Relaxed crystal structures

Ba2SnGeO6 (Fm-3m), relaxed in r2SCAN:
{"group": "Fm-3m", "cell": {"a": 8.034}, "sites": [["Ba", "8c", 0.25, 0.25, 0.25], ["Ge", "4a", 0, 0, 0], ["Sn", "4b", 0.5, 0.5, 0.5], ["O", "24e", 0.2408, 0, 0]]}

Ca2SnGeO6 (Fm-3m), relaxed in r2SCAN:
{"group": "Fm-3m", "cell": {"a": 7.743}, "sites": [["Ca", "8c", 0.25, 0.25, 0.25], ["Ge", "4a", 0, 0, 0], ["Sn", "4b", 0.5, 0.5, 0.5], ["O", "24e", 0.2408, 0, 0]]}

CaSnO3 (Pm-3m), relaxed in r2SCAN:
{"group": "Pm-3m", "cell": {"a": 4.016}, "sites": [["Ca", "1a", 0, 0, 0], ["Sn", "1b", 0.5, 0.5, 0.5], ["O", "3c", 0, 0.5, 0.5]]}

RaBaSn2O6 (Fm-3m), relaxed in r2SCAN:
{"group": "Fm-3m", "cell": {"a": 8.313}, "sites": [["Ba", "4a", 0, 0, 0], ["Ra", "4b", 0.5, 0.5, 0.5], ["Sn", "8c", 0.25, 0.25, 0.25], ["O", "24d", 0, 0.25, 0.25]]}

RaBaSn2O6 (P4/mmm), relaxed in r2SCAN:
{"group": "P4/mmm", "cell": {"a": 4.155, "c": 8.314}, "sites": [["Ba", "1a", 0, 0, 0], ["Ra", "1b", 0, 0, 0.5], ["Sn", "2h", 0.5, 0.5, 0.2479], ["O", "1c", 0.5, 0.5, 0], ["O", "1d", 0.5, 0.5, 0.5], ["O", "4i", 0, 0.5, 0.2458]]}

RaBaSn2O6 (P-6m2), relaxed in r2SCAN:
{"group": "P-6m2", "cell": {"a": 5.947, "c": 14.639}, "sites": [["Ba", "1a", 0, 0, 0], ["Ba", "2h", "1/3", "2/3", 0.1484], ["Ra", "1b", 0, 0, 0.5], ["Ra", "2i", "2/3", "1/3", 0.3471], ["Sn", "2g", 0, 0, 0.2486], ["Sn", "2i", "2/3", "1/3", 0.0965], ["Sn", "2h", "1/3", "2/3", 0.4024], ["O", "3j", 0.5139, 0.4861, 0], ["O", "3k", 0.4846, 0.5154, 0.5], ["O", "6n", 0.8368, 0.1632, 0.167], ["O", "6n", 0.1649, 0.8351, 0.3291]]}
